Relaxed crystal structures

YRhZnSi (I4/mmm), relaxed in r2SCAN:
{"group": "I4/mmm", "cell": {"a": 4.005, "c": 18.426}, "sites": [["Y", "4e", 0, 0, 0.1232], ["Rh", "4c", 0, 0.5, 0], ["Zn", "4e", 0, 0, 0.2848], ["Si", "4e", 0, 0, 0.4238]]}

YRhZnSi (Pnnm), relaxed in r2SCAN:
{"group": "Pnnm", "cell": {"a": 10.269, "b": 6.658, "c": 4.122}, "sites": [["Y", "4g", 0.4289, 0.2647, 0], ["Rh", "4g", 0.7102, 0.268, 0], ["Si", "4g", 0.1695, 0.0523, 0], ["Zn", "4g", 0.124, 0.4373, 0]]}

YRhZnSi (Pna21), relaxed in r2SCAN:
{"group": "Pna2_1", "cell": {"a": 7.398, "b": 5.494, "c": 6.747}, "sites": [["Y", "4a", 0.0322, 0.1443, 0.25], ["Rh", "4a", 0.1716, 0.5487, 0.0217], ["Zn", "4a", 0.1661, 0.6406, 0.408], ["Si", "4a", 0.3736, 0.8511, 0.1787]]}

YRhZnSi (Cmcm), relaxed in r2SCAN:
{"group": "Cmcm", "cell": {"a": 3.955, "b": 17.395, "c": 4.13}, "sites": [["Y", "4c", 0, 0.1097, 0.25], ["Rh", "4c", 0, 0.7494, 0.25], ["Si", "4c", 0, 0.3242, 0.25], ["Zn", "4c", 0, 0.4648, 0.25]]}

YRhZnSi (Cmcm), relaxed in r2SCAN:
{"group": "Cmcm", "cell": {"a": 4.087, "b": 17.857, "c": 3.964}, "sites": [["Y", "4c", 0, 0.1012, 0.25], ["Zn", "4c", 0, 0.7521, 0.25], ["Rh", "4c", 0, 0.3354, 0.25], ["Si", "4c", 0, 0.464, 0.25]]}

YRhZnSi (Cmcm), relaxed in r2SCAN:
{"group": "Cmcm", "cell": {"a": 3.923, "b": 17.63, "c": 4.241}, "sites": [["Y", "4c", 0, 0.112, 0.25], ["Si", "4c", 0, 0.7468, 0.25], ["Rh", "4c", 0, 0.3195, 0.25], ["Zn", "4c", 0, 0.4636, 0.25]]}

YRh2Si2 (P4/nmm), no spin, relaxed in r2SCAN:
{"group": "P4/nmm", "origin": 2, "cell": {"a": 4.1, "c": 9.757}, "sites": [["Y", "2c", 0.25, 0.25, 0.7558], ["Si", "2a", 0.75, 0.25, 0], ["Rh", "2c", 0.25, 0.25, 0.1279], ["Rh", "2b", 0.75, 0.25, 0.5], ["Si", "2c", 0.25, 0.25, 0.3706]]}

YRhZnSi (I41/amd), relaxed in r2SCAN:
{"group": "I4_1/amd", "origin": 1, "cell": {"a": 4.047, "c": 34.782}, "sites": [["Rh", "4a", 0, 0, 0], ["Rh", "4b", 0, 0, 0.5], ["Si", "8e", 0, 0, 0.2131], ["Zn", "8e", 0, 0, 0.1431], ["Y", "8e", 0, 0, 0.3202]]}

YRhZnSi (Pmmm), relaxed in r2SCAN:
{"group": "Pmmm", "cell": {"a": 3.959, "b": 4.121, "c": 17.49}, "sites": [["Y", "1a", 0, 0, 0], ["Si", "2t", 0.5, 0.5, 0.0697], ["Rh", "2r", 0, 0.5, 0.1432], ["Rh", "2s", 0.5, 0, 0.1418], ["Si", "2q", 0, 0, 0.2161], ["Y", "2t", 0.5, 0.5, 0.2822], ["Zn", "2q", 0, 0, 0.3568], ["Zn", "2r", 0, 0.5, 0.4296], ["Y", "1d", 0.5, 0, 0.5]]}

YRhZnSi (P4/nmm), relaxed in r2SCAN:
{"group": "P4/nmm", "origin": 2, "cell": {"a": 3.945, "c": 10.059}, "sites": [["Zn", "2a", 0.75, 0.25, 0], ["Rh", "2b", 0.75, 0.25, 0.5], ["Y", "2c", 0.25, 0.25, 0.2579], ["Si", "2c", 0.25, 0.25, 0.6333]]}

YRhZnSi (Pnma), relaxed in r2SCAN:
{"group": "Pnma", "cell": {"a": 6.394, "b": 4.138, "c": 10.429}, "sites": [["Y", "4c", 0.2461, 0.25, 0.1755], ["Rh", "4c", 0.3345, 0.25, 0.4664], ["Si", "4c", 0.0781, 0.25, 0.8587], ["Zn", "4c", 0.4546, 0.25, 0.913]]}

YRhZnSi (Pnma), no spin, relaxed in r2SCAN:
{"group": "Pnma", "cell": {"a": 6.394, "b": 4.138, "c": 10.429}, "sites": [["Y", "4c", 0.2539, 0.25, 0.1755], ["Rh", "4c", 0.1655, 0.25, 0.4664], ["Zn", "4c", 0.0454, 0.25, 0.913], ["Si", "4c", 0.422, 0.25, 0.8587]]}

YRhCdSi (Cmcm), no spin, relaxed in r2SCAN:
{"group": "Cmcm", "cell": {"a": 3.943, "b": 19.362, "c": 4.145}, "sites": [["Y", "4c", 0, 0.1272, 0.25], ["Rh", "4c", 0, 0.749, 0.25], ["Si", "4c", 0, 0.3175, 0.25], ["Cd", "4c", 0, 0.456, 0.25]]}

YRhCdSi (Pnma), no spin, relaxed in r2SCAN:
{"group": "Pnma", "cell": {"a": 6.927, "b": 4.152, "c": 10.46}, "sites": [["Y", "4c", 0.2219, 0.25, 0.1815], ["Rh", "4c", 0.3548, 0.25, 0.4678], ["Si", "4c", 0.0766, 0.25, 0.8592], ["Cd", "4c", 0.4563, 0.25, 0.908]]}

YRhZnSi (P212121), relaxed in r2SCAN:
{"group": "P2_12_12_1", "cell": {"a": 7.465, "b": 6.838, "c": 5.4}, "sites": [["Y", "4a", 0.0335, 0.2343, 0.38], ["Rh", "4a", 0.1603, 0.0759, 0.8605], ["Zn", "4a", 0.187, 0.4567, 0.8215], ["Si", "4a", 0.3868, 0.2201, 0.1192]]}
